Relaxed structures: FeAg3F7

One point defect at a time was put into FeAg3F7: F vacancy (4-fold site); Ag vacancy (8-fold site). The perfect cell has 33 atoms. Its lattice was held, and the atoms relaxed.

FeAg3F7 (Cmmm), spin-polarized, not the ground state, relaxed in r2SCAN+rVV10:
{"group": "Cmmm", "cell": {"a": 7.355, "b": 10.576, "c": 3.902}, "sites": [["Ag", "2a", 0, 0, 0], ["Ag", "4f", 0.25, 0.25, 0.5], ["F", "2c", 0, 0.5, 0.5], ["F", "4j", 0, 0.1402, 0.5], ["F", "8p", 0.1866, 0.3737, 0], ["Fe", "2b", 0, 0.5, 0]]}

A neutral F vacancy (4-fold site) in FeAg3F7 (Cmmm), 33-atom cell, spin-polarized, not the ground state, relaxed in r2SCAN:
32
Lattice="3.7197 -5.3257 3.9081 3.7197 5.3257 3.9081 -7.4394 0 3.9081" pbc="T T T"
Ag -0.017 -0.021 0.169
F 0.016 1.535 2.084
F -0.161 -1.39 2.277
F 2.57 -1.462 3.815
F -2.416 1.283 3.8
Fe -3.819 -0.013 3.917
Ag 0 0.12 3.908
F 1.391 -4.073 3.96
F -2.57 -1.462 4.001
F 2.416 1.283 4.016
F 1.392 3.918 3.978
F 0.161 -1.39 5.539
F -0.016 1.535 5.732
Ag -1.931 -2.76 5.816
Ag 1.875 -2.665 5.818
F 3.844 -0.135 5.863
F -3.72 0.238 5.862
Ag -5.424 2.708 5.856
Ag -2.015 2.708 5.869
Ag 1.845 2.661 5.907
F -0.124 5.191 5.861
Ag 0.017 -0.021 7.647
F -1.489 -3.985 7.743
F 2.327 -1.408 7.747
F -2.184 -1.281 7.673
Fe 3.72 -0.09 7.816
Fe -3.621 -0.013 7.808
F 2.329 1.252 7.764
F -2.231 1.341 7.889
F -1.536 4.045 7.96
F 0 -1.045 9.77
Ag -1.789 2.566 9.817

A neutral F vacancy (4-fold site) in FeAg3F7 (Cmmm), 33-atom cell, spin-polarized, not the ground state, relaxed in PBEsol:
32
Lattice="3.721 -5.3111 3.8813 3.721 5.3111 3.8813 -7.4419 0 3.8813" pbc="T T T"
Ag -0.033 -0.042 0.169
F 0.061 1.484 2.027
F -0.191 -1.357 2.263
F 2.59 -1.467 3.704
F -2.389 1.263 3.738
F 1.378 -4.077 3.864
Fe -3.799 0 3.896
Ag 0 0.138 3.881
F 1.398 3.891 3.911
F 2.389 1.263 4.025
F -2.59 -1.467 4.058
F 0.191 -1.357 5.499
F -0.061 1.484 5.736
Ag -1.845 -2.724 5.776
Ag 1.911 -2.663 5.753
F 3.79 -0.216 5.808
F -3.721 0.377 5.822
Ag -5.417 2.701 5.798
Ag -2.025 2.701 5.846
F -0.069 5.095 5.835
Ag 1.81 2.648 5.891
Ag 5.566 2.587 5.868
F -1.447 -3.942 7.632
F -2.19 -1.239 7.561
Ag 0.033 -0.042 7.593
F 2.323 -1.42 7.733
Fe -3.643 0 7.748
Fe 3.721 -0.119 7.763
F 2.343 1.234 7.779
F -2.274 1.369 7.893
F -1.531 4.072 7.964
F 0 -1.03 9.703

A neutral F vacancy (4-fold site) in FeAg3F7 (Cmmm), 33-atom cell, spin-polarized, not the ground state, relaxed in r2SCAN+rVV10:
32
Lattice="3.6777 -5.2882 3.9016 3.6777 5.2882 3.9016 -7.3554 0 3.9016" pbc="T T T"
Ag 0.013 0.043 0.173
F -0.045 1.496 2.007
F -0.102 -1.475 2.179
F 2.486 -1.457 3.843
F -2.35 1.275 3.834
F 1.385 -4.021 3.946
Fe -3.757 -0.023 3.901
Ag 0 0.054 3.902
F -2.486 -1.457 3.961
F 2.35 1.275 3.969
F 1.39 3.892 3.968
F 0.102 -1.475 5.624
Ag -2.077 -2.778 5.82
Ag 1.837 -2.652 5.829
F 0.045 1.496 5.797
Ag -2.1 2.702 5.85
F -0.091 5.18 5.849
Ag -5.279 -2.778 5.885
F 3.768 -0.109 5.856
F -3.678 0.153 5.852
Ag 1.841 2.636 5.876
Ag -5.256 2.702 5.855
Ag -0.013 0.043 7.63
F -1.447 -3.947 7.739
F 2.288 -1.396 7.737
F -2.173 -1.299 7.694
Fe 3.678 -0.077 7.803
Fe -3.598 -0.023 7.804
F 2.292 1.267 7.758
F -2.231 1.341 7.867
F -1.505 3.989 7.912
F 0 -0.759 9.754

A neutral Ag vacancy (8-fold site) in FeAg3F7 (Cmmm), 33-atom cell, spin-polarized, not the ground state, relaxed in r2SCAN:
{"group": "C2/m", "cell": {"a": 10.791, "b": 10.651, "c": 8.403, "beta": 105.87}, "sites": [["Ag", "4e", 0.25, 0.25, 0], ["Ag", "4i", 0.1621, 0.5, 0.6644], ["Ag", "8j", 0.0859, 0.2467, 0.3358], ["F", "2c", 0, 0, 0.5], ["F", "4h", 0, 0.3593, 0.5], ["F", "4i", 0.1712, 0.5, 0.1564], ["F", "8j", 0.0561, 0.374, 0.8726], ["F", "8j", 0.1063, 0.132, 0.7849], ["F", "8j", 0.1988, 0.1534, 0.1949], ["F", "8j", 0.2321, 0.1233, 0.5477], ["Fe", "2b", 0, 0.5, 0], ["Fe", "4i", 0.1653, 0, 0.6714]]}

A neutral Ag vacancy (8-fold site) in FeAg3F7 (Cmmm), 33-atom cell, spin-polarized, not the ground state, relaxed in PBEsol:
{"group": "C2/m", "cell": {"a": 10.754, "b": 10.622, "c": 8.393, "beta": 106.25}, "sites": [["Ag", "4e", 0.25, 0.25, 0], ["Ag", "4i", 0.1539, 0.5, 0.6576], ["Ag", "8j", 0.0904, 0.2397, 0.3408], ["F", "2c", 0, 0, 0.5], ["F", "4h", 0, 0.3662, 0.5], ["F", "4i", 0.1856, 0.5, 0.1249], ["F", "8j", 0.0341, 0.3783, 0.8647], ["F", "8j", 0.097, 0.1312, 0.7856], ["F", "8j", 0.2145, 0.1473, 0.203], ["F", "8j", 0.234, 0.1223, 0.5665], ["Fe", "2b", 0, 0.5, 0], ["Fe", "4i", 0.1628, 0, 0.6813]]}

A neutral Ag vacancy (8-fold site) in FeAg3F7 (Cmmm), 33-atom cell, spin-polarized, not the ground state, relaxed in r2SCAN+rVV10:
{"group": "C2/m", "cell": {"a": 10.723, "b": 10.576, "c": 8.326, "beta": 105.36}, "sites": [["Ag", "4e", 0.25, 0.25, 0], ["Ag", "4i", 0.1607, 0.5, 0.6633], ["Ag", "8j", 0.0856, 0.2452, 0.3361], ["F", "2c", 0, 0, 0.5], ["F", "4h", 0, 0.3622, 0.5], ["F", "4i", 0.172, 0.5, 0.1544], ["F", "8j", 0.0556, 0.3733, 0.8706], ["F", "8j", 0.1057, 0.1324, 0.788], ["F", "8j", 0.1995, 0.1498, 0.1951], ["F", "8j", 0.2327, 0.1241, 0.5483], ["Fe", "2b", 0, 0.5, 0], ["Fe", "4i", 0.1652, 0, 0.6727]]}
